Relaxed structures: Im-3m W(110) on P42/mnm CrO2(110)

8 cells of W(110) on 3 of CrO2(110), with [001] along [1-10]; the film is strained by −1.4% and −2.1% in the plane and +1.5% along its normal. The learned potential PET-MAD placed the film on the substrate, for up to three pairs of terminations. DFT then relaxed up to 6 Å on each side of the interface, with the rest of the substrate held and the rest of the film rigid, and the same atoms of each slab alone.

The interface (Cr24O48W48), relaxed in r2SCAN+rVV10:
120
Lattice="0 6.2314 0 -8.7424 0 0 0 0 38.4" pbc="T T F"
O -5.828 0 6.868
O -2.914 0 6.868
O 0 0 6.868
Cr -7.285 0 8.098
Cr -4.371 0 8.098
Cr -1.457 0 8.098
O -7.285 1.886 8.098
O -4.371 1.886 8.098
O -1.457 1.886 8.098
Cr -5.828 3.116 8.098
Cr -2.914 3.116 8.098
Cr 0 3.116 8.098
O -7.285 4.346 8.098
O -4.371 4.346 8.098
O -1.457 4.346 8.098
O -5.828 0 9.328
O -2.914 0 9.328
O 0 0 9.328
O -5.828 3.116 9.984
O -2.914 3.116 9.984
O 0 3.116 9.984
Cr -5.828 0 11.214
Cr -2.914 0 11.214
Cr 0 0 11.214
O -7.285 1.23 11.214
O -4.371 1.23 11.214
O -1.457 1.23 11.214
Cr -7.285 3.116 11.214
Cr -4.371 3.116 11.214
Cr -1.457 3.116 11.214
O -7.285 5.002 11.214
O -4.371 5.002 11.214
O -1.457 5.002 11.214
O -5.828 3.116 12.444
O -2.914 3.116 12.444
O 0 3.116 12.444
O -5.828 0 13.099
O -2.914 0 13.099
O 0 0 13.099
Cr -7.301 0.001 14.346
Cr -4.371 0 14.312
Cr -1.442 0.001 14.346
O -7.287 1.886 14.319
O -4.372 1.884 14.32
O -1.456 1.886 14.322
Cr -5.828 3.116 14.273
Cr -2.914 3.116 14.274
Cr 0 3.116 14.266
O -7.286 4.346 14.321
O -4.372 4.348 14.322
O -1.456 4.346 14.323
O -5.852 0.002 15.593
O -2.89 0.002 15.593
O 0 0.001 15.671
O -5.827 3.113 16.195
O -2.916 3.114 16.197
O -0.001 3.115 16.175
Cr -7.286 3.116 17.326
Cr -4.371 3.116 17.315
Cr -1.457 3.116 17.326
Cr -5.795 0 17.422
Cr -2.949 0 17.422
Cr -0.001 0.001 17.61
O -4.372 1.243 17.594
O -4.372 4.988 17.581
O -7.207 1.249 17.906
O -1.537 1.25 17.908
O -7.209 4.985 17.904
O -1.536 4.984 17.907
O 0.001 3.117 18.544
O -5.839 3.119 18.887
O -2.912 3.119 18.886
W -6.566 1.474 20.037
W -2.185 1.475 20.038
W -6.566 4.766 20.038
W -2.184 4.765 20.039
W -4.376 0.009 20.226
W -4.375 3.126 20.367
W -0.004 3.125 20.37
W -0.004 0.007 20.467
W -4.376 1.56 22.425
W -6.574 3.124 22.434
W -2.177 3.124 22.434
W -4.376 4.69 22.425
W -6.545 0.009 22.47
W -2.206 0.009 22.469
W -0.004 1.559 22.508
W -0.004 4.69 22.509
W -4.375 0.01 24.733
W -0.005 0.01 24.736
W -6.553 1.567 24.716
W -2.199 1.567 24.716
W -4.376 3.125 24.717
W -0.004 3.125 24.739
W -6.553 4.683 24.716
W -2.199 4.683 24.716
W -6.561 0.01 26.988
W -2.19 0.01 26.988
W -4.376 1.568 26.988
W -0.004 1.568 26.988
W -6.561 3.125 26.988
W -2.19 3.125 26.988
W -4.376 4.683 26.988
W -0.004 4.683 26.988
W -4.376 0.008 29.244
W -0.005 0.008 29.244
W -6.561 1.566 29.244
W -2.19 1.566 29.244
W -4.376 3.124 29.244
W -0.005 3.124 29.244
W -6.561 4.682 29.244
W -2.19 4.682 29.244
W -6.564 0.007 31.431
W -2.193 0.007 31.431
W -4.378 1.565 31.431
W -0.007 1.565 31.431
W -6.564 3.123 31.431
W -2.193 3.123 31.431
W -4.378 4.681 31.431
W -0.007 4.681 31.431

The strained slab of Im-3m W(110) alone (W48), relaxed in r2SCAN+rVV10:
48
Lattice="0 6.2314 0 -8.7424 0 0 0 0 25.6" pbc="T T F"
W -8.738 0.045 7.201
W -4.366 0.045 7.201
W -6.552 1.603 7.201
W -2.181 1.603 7.201
W -8.738 3.161 7.201
W -4.366 3.161 7.201
W -6.552 4.719 7.201
W -2.181 4.719 7.201
W -6.552 0.047 9.404
W -2.181 0.047 9.404
W -8.738 1.604 9.404
W -4.366 1.604 9.404
W -6.552 3.162 9.404
W -2.181 3.162 9.404
W -8.738 4.72 9.404
W -4.366 4.72 9.404
W -8.737 0.047 11.671
W -4.366 0.047 11.671
W -6.552 1.605 11.671
W -2.18 1.605 11.671
W -8.737 3.163 11.671
W -4.366 3.163 11.671
W -6.552 4.721 11.671
W -2.18 4.721 11.671
W -6.552 0.048 13.935
W -2.18 0.048 13.935
W -8.737 1.605 13.935
W -4.366 1.605 13.935
W -6.552 3.163 13.935
W -2.18 3.163 13.935
W -8.737 4.721 13.935
W -4.366 4.721 13.935
W -8.737 0.046 16.191
W -4.366 0.046 16.191
W -6.552 1.604 16.191
W -2.181 1.604 16.191
W -8.737 3.162 16.191
W -4.366 3.162 16.191
W -6.552 4.72 16.191
W -2.181 4.72 16.191
W -6.554 0.045 18.378
W -2.183 0.045 18.378
W -8.74 1.603 18.378
W -4.369 1.603 18.378
W -6.554 3.161 18.378
W -2.183 3.161 18.378
W -8.74 4.718 18.378
W -4.369 4.718 18.378
